Relaxed point defects in Ba2PrTaO6 (R-3)

Each is one defect in a periodic cell, named by the atoms that it adds and removes. Nearby atoms may have rearranged, and its site needn't be the most stable one. Unless it was free, the lattice is the bulk crystal's, which may come from another functional.

Ta in place of one O atom (Ba12O35Pr6Ta7, charge -2, atomic moments summing to 0.6 μB), loosely relaxed in r2SCAN:
60
Lattice="0 3.5397 9.8697 0 10.6191 0 -9.1964 5.3096 0" pbc="T T T"
Pr -6.225 10.584 0.031
Pr -2.954 5.157 0.076
Pr -0.071 0.147 0.218
O -8.308 10.232 0.803
O -8.595 7.574 1.033
Ba -3.441 12.218 1.033
Ba -5.979 6.972 1.199
O -1.89 9.593 1.211
O -7.616 14.756 1.236
O -4.84 4.426 1.323
Ba -0.056 7.28 1.276
O -4.583 9.405 1.284
O -1.707 3.736 1.418
O -2.891 7.063 1.371
O -6.037 12.451 1.482
Ta -3.128 8.76 2.516
Ta -8.659 9.16 2.455
Ta -6.181 14.197 2.51
Ta -1.055 2.072 2.597
O -6.919 8.781 3.186
O -6.43 5.24 3.535
O -0.103 5.385 3.483
O -4.297 7.584 3.594
O -1.57 8.197 3.637
Ba -3.015 5.215 3.69
O -7.531 13.298 3.679
O -3.459 10.257 3.754
O -4.779 13.579 3.769
Ba -6.01 10.984 3.931
Ba -9.174 15.717 4.036
Pr -6.253 7.185 4.816
Pr -2.977 12.368 4.904
Pr -0.028 7.083 5.028
O -4.65 5.88 6.165
Ba -3.151 8.83 6.181
Ba -6.105 14.201 6.193
O -2.748 14.354 6.166
O -1.856 6.383 6.299
O -5.858 8.965 6.298
O -1.545 11.108 6.332
O -7.654 11.16 6.269
O -4.866 11.631 6.338
O -7.971 17.014 6.266
Ba -0.044 3.516 6.422
O -8.867 14.28 6.403
Ta -3.156 5.284 7.353
Ta -6.126 10.589 7.464
Ta -9.18 15.954 7.503
O -4.441 14.776 8.397
O -3.482 6.862 8.528
O -7.456 9.561 8.533
O -7.539 15.495 8.501
O -1.654 4.694 8.568
Ba -0.011 7.016 8.643
Ba -6.209 7.166 8.636
O -1.225 9.583 8.642
O -4.613 9.945 8.609
O -6.415 12.18 8.606
O -0.282 12.277 8.588
Ba -3.065 12.308 8.697

Ta in place of one Ba atom (Ba11O36Pr6Ta7, charge +3), loosely relaxed in r2SCAN:
60
Lattice="0 3.5397 9.8697 0 10.6191 0 -9.1964 5.3096 0" pbc="T T T"
Pr -0.007 10.628 0.119
Pr -3.08 5.285 0.204
O -7.468 14.663 1.045
Ba -6.266 7.018 1.084
O -8.99 7.437 1.065
O -1.94 9.719 1.061
Ba -2.942 12.298 1.073
Ba -0.004 7.243 1.195
O -8.143 10.072 1.233
O -4.662 9.18 1.27
O -5.611 12.607 1.282
O -1.753 3.941 1.721
O -4.913 4.836 1.694
O -2.566 7.132 1.7
Ta -9.087 8.895 2.386
Ta -3.156 8.932 2.396
Ta -6.16 14.043 2.39
O -7.449 8.345 3.32
O -3.482 10.628 3.32
O -7.463 12.91 3.33
O -7.421 15.756 3.748
O -0.29 4.933 3.807
Ba -3.062 5.318 3.79
O -4.102 7.914 3.826
O -1.014 9.167 3.757
Ba -6.123 10.627 3.807
O -0.729 12.234 3.764
O -4.806 13.735 3.825
Ta -9.186 15.93 4.505
Pr -6.166 7.057 4.816
Pr -0.002 7.126 4.845
Pr -3.018 12.369 4.82
O -1.46 11.011 6.077
O -8.82 14.468 6.087
O -8.117 16.979 6.055
O -1.804 6.406 6.244
Ba -9.15 8.919 6.247
O -6.055 8.957 6.22
O -7.576 11.408 6.202
O -4.696 11.483 6.233
Ba -6.08 14.08 6.21
O -2.786 14.311 6.204
O -4.63 5.9 6.251
Ba -3.168 8.852 6.267
Ta -3.058 5.314 7.377
Ta -6.126 10.612 7.389
Ta -0.013 10.62 7.53
O -0.273 12.28 8.443
O -1.531 4.683 8.493
Ba -6.076 7.146 8.547
O -7.498 9.694 8.484
Ba -9.19 12.29 8.543
O -6.294 12.255 8.521
Ba -3.107 12.421 8.545
O -4.341 14.875 8.529
O -7.624 15.399 8.495
O -3.284 6.917 8.619
O -1.276 9.594 8.58
O -4.671 9.905 8.599
Pr -6.118 14.166 9.866

Ta in place of one Pr atom (Ba12O36Pr5Ta7, charge +2), loosely relaxed in r2SCAN:
60
Lattice="0 3.5397 9.8697 0 10.6191 0 -9.1964 5.3096 0" pbc="T T T"
Ta 0.001 -0.001 -0.001
Pr -3.072 5.307 0.021
O -9.094 6.976 1.145
Ba -6.274 7.056 1.163
O -7.935 9.719 1.229
O -1.502 9.893 1.17
Ba -2.972 12.301 1.174
Ba -9.153 12.503 1.176
O -7.819 15.015 1.157
O -1.543 4.044 1.296
O -4.922 4.641 1.346
O -2.735 7.259 1.333
O -4.462 9.512 1.276
O -5.989 12.626 1.264
Ta -0.032 3.557 2.469
Ta -3.068 8.812 2.494
Ta -6.087 14.173 2.495
O -1.265 2.443 3.545
O -7.656 8.158 3.47
O -3.23 10.512 3.532
O -7.467 13.154 3.524
O -6.462 5.135 3.632
O -0.245 5.117 3.569
O -4.3 7.877 3.639
O -1.518 8.307 3.629
O -4.651 13.593 3.629
Ba -9.192 15.925 3.581
Ba -3.046 5.306 3.728
Ba -6.144 10.604 3.703
Pr -6.184 7.076 4.933
Pr -9.188 12.391 4.934
Pr -3.006 12.382 4.945
O -4.531 5.876 6.24
Ba -3.066 8.839 6.181
O -7.674 11.161 6.234
O -4.893 11.595 6.234
Ba -6.133 14.166 6.167
O -2.733 14.34 6.217
O -1.727 6.318 6.333
Ba -9.186 8.848 6.28
O -5.967 8.964 6.324
O -8.941 14.346 6.31
O -7.93 17.022 6.329
O -1.54 11.297 6.396
Ta -3.089 5.288 7.39
Ta -6.128 10.658 7.377
Ta -9.163 15.907 7.4
O -6.46 12.223 8.521
O -4.295 14.823 8.506
O -3.207 6.852 8.597
O -1.265 9.749 8.641
O -4.743 9.952 8.597
O -7.662 15.438 8.591
O -1.406 4.472 8.69
Ba -0.036 6.97 8.699
Ba -6.217 7.176 8.696
O -7.711 9.59 8.689
Ba -2.933 12.412 8.71
O -0.126 12.509 8.717
Pr -6.13 14.159 9.859
